Relaxed point defects in TaSeAg3Te3 (R3m)

Each is one defect in a periodic cell, named by the atoms that it adds and removes. Nearby atoms may have rearranged, and its site needn't be the most stable one. Unless it was free, the lattice is the bulk crystal's, which may come from another functional.

Hf in place of one Ta atom (Ag36HfSe12Ta11Te36, charge -1), relaxed in r2SCAN:
96
Lattice="-8.8847 10.2592 -7.6216 4.4424 12.824 7.6216 8.8847 10.2592 -7.6216" pbc="T T T"
Se 0.002 20.517 -12.72
Te -2.2 16.666 -12.311
Te 2.198 16.667 -12.312
Ta -0.001 15.387 -11.43
Ag -2.246 16.682 -9.544
Ag 2.242 16.684 -9.546
Ag 4.442 20.496 -9.549
Ag 2.204 24.387 -9.536
Se -0.001 15.388 -8.986
Se 4.446 23.085 -8.985
Te -2.211 11.534 -8.495
Te 2.211 11.536 -8.497
Te -6.6 11.585 -8.537
Te 6.595 11.577 -8.535
Te -4.448 15.405 -8.492
Te 4.441 15.406 -8.491
Te -2.236 19.234 -8.506
Te 2.231 19.234 -8.508
Te -0.001 23.1 -8.506
Te 2.205 26.934 -8.493
Ta 0.001 10.263 -7.621
Ta 4.437 17.958 -7.622
Ag 4.44 30.762 -5.751
Ag -6.654 11.558 -5.749
Ag -2.241 11.556 -5.724
Ag 2.245 11.557 -5.726
Ag 6.656 11.552 -5.746
Ag -4.443 15.37 -5.721
Ag 4.445 15.368 -5.721
Ag -2.199 19.259 -5.733
Ag 2.198 19.256 -5.736
Ag 6.682 19.252 -5.727
Ag -0.004 23.054 -5.738
Ag 2.239 26.944 -5.721
Ag 6.646 26.945 -5.724
Se 0.002 10.26 -5.18
Se -4.442 17.962 -5.183
Se 4.439 17.958 -5.181
Se -0.004 25.644 -5.182
Te -2.217 6.41 -4.693
Te 2.214 6.411 -4.692
Te -4.45 10.288 -4.691
Te 4.449 10.286 -4.69
Te -6.645 14.097 -4.683
Te -2.226 14.108 -4.692
Te 2.227 14.108 -4.688
Te 6.648 14.094 -4.691
Te 0.001 17.964 -4.694
Te 8.883 17.962 -4.694
Te -2.203 21.794 -4.677
Te 2.213 21.801 -4.693
Te 6.668 21.8 -4.688
Te 4.443 25.656 -4.689
Ta -0.001 5.136 -3.813
Ta -4.439 12.83 -3.808
Ta 4.441 12.829 -3.809
Ta 0.004 20.519 -3.814
Ta 8.88 20.517 -3.814
Ag -2.243 6.426 -1.919
Ag 2.237 6.426 -1.92
Ag 4.437 10.236 -1.928
Ag -2.198 14.125 -1.921
Ag 2.202 14.122 -1.915
Ag 6.684 14.126 -1.925
Ag 0.002 17.932 -1.922
Ag 8.881 17.931 -1.923
Ag -2.247 21.82 -1.901
Ag 2.242 21.813 -1.917
Ag 6.645 21.812 -1.912
Ag 11.136 21.814 -1.903
Ag 4.442 25.622 -1.918
Se -0.002 5.132 -1.379
Se 4.444 12.825 -1.365
Se 0.003 20.517 -1.379
Se 8.884 20.515 -1.38
Te -2.237 8.974 -0.877
Te 2.231 8.973 -0.882
Te 0 12.836 -0.881
Te -2.206 16.669 -0.875
Te 2.209 16.669 -0.877
Te 6.675 16.668 -0.877
Te -4.44 20.439 -0.915
Te 4.442 20.533 -0.875
Ta 4.442 7.699 -0.001
Ta 0.001 15.389 -0.002
Ta 8.884 15.39 0
Ag 2.198 8.997 1.889
Ag 0.001 12.793 1.886
Ag 2.248 16.682 1.895
Ag 6.636 16.684 1.894
Ag 4.441 20.494 1.894
Se 0.004 15.383 2.437
Te 2.202 11.533 2.943
Te 4.442 15.409 2.947
Ag 4.437 15.356 5.719
Hf 4.442 12.824 7.62
